Relaxed point defects in SbSi3Ni12 (Im-3m)

Each is one defect in a periodic cell, named by the atoms that it adds and removes. Nearby atoms may have rearranged, and its site needn't be the most stable one. Unless it was free, the lattice is the bulk crystal's, which may come from another functional.

One interstitial C atom (CNi48Sb4Si12), relaxed in PBEsol with the lattice free:
65
Lattice="7.0625 7.0625 0.0109 7.0625 -0.0109 -7.0625 -0.0109 7.0625 -7.0625" pbc="T T T"
Ni 8.88 8.877 -14.083
Si 10.644 10.641 -14.074
Sb 14.097 14.094 -14.101
Ni 5.344 5.341 -10.615
Ni 8.791 5.338 -10.61
Si 7.074 7.071 -10.609
Ni 5.34 8.789 -10.61
Ni 8.791 8.788 -10.606
Sb 10.595 10.593 -10.599
Si 14.07 10.641 -10.648
Si 10.644 14.067 -10.648
Ni 7.061 5.266 -8.887
Ni 5.269 7.059 -8.887
Ni 8.879 7.065 -8.883
Ni 7.067 8.876 -8.883
Ni 14.078 8.877 -8.884
Ni 8.88 14.076 -8.884
Ni 5.338 3.544 -8.802
Ni 8.79 3.589 -8.794
Ni 3.546 5.336 -8.802
Ni 10.606 5.338 -8.796
Ni 3.591 8.787 -8.794
Ni 10.602 8.788 -8.795
Ni 5.34 10.604 -8.796
Ni 8.791 10.6 -8.795
Ni 5.267 1.813 -7.079
Ni 1.816 5.264 -7.079
Ni 5.263 5.261 -7.074
Ni 8.883 5.266 -7.065
Sb 7.075 7.072 -7.079
Si 10.605 7.071 -7.078
Ni 5.269 8.88 -7.065
Ni 8.879 8.876 -7.072
Si 7.074 10.602 -7.078
Si 10.596 10.593 -7.069
Si 7.026 3.597 -7.03
Si 3.6 7.023 -7.03
Ni 5.35 3.535 -5.354
Ni 3.537 5.347 -5.354
Ni 5.268 0.005 -5.272
Ni 7.074 1.813 -5.271
Ni 8.798 3.544 -5.342
Ni 0.007 5.266 -5.272
Ni 7.07 5.261 -5.268
Ni 10.611 5.341 -5.348
Ni 1.816 7.072 -5.271
Ni 5.263 7.067 -5.268
Ni 8.883 7.059 -5.273
Ni 3.546 8.795 -5.342
Ni 10.606 8.789 -5.345
Ni 7.061 8.88 -5.273
Ni 5.344 10.608 -5.348
Ni 8.791 10.604 -5.345
Sb 3.573 3.57 -3.577
Ni 8.798 5.336 -3.55
Si 7.026 7.023 -3.604
Ni 5.338 8.795 -3.55
Ni 8.79 8.787 -3.595
Si 7.076 3.531 -3.538
Ni 5.35 5.347 -3.542
Si 3.533 7.073 -3.538
C 1.778 1.775 -1.782
Ni 7.074 5.264 -1.82
Ni 5.267 7.072 -1.82
Ni 5.268 5.266 -0.012
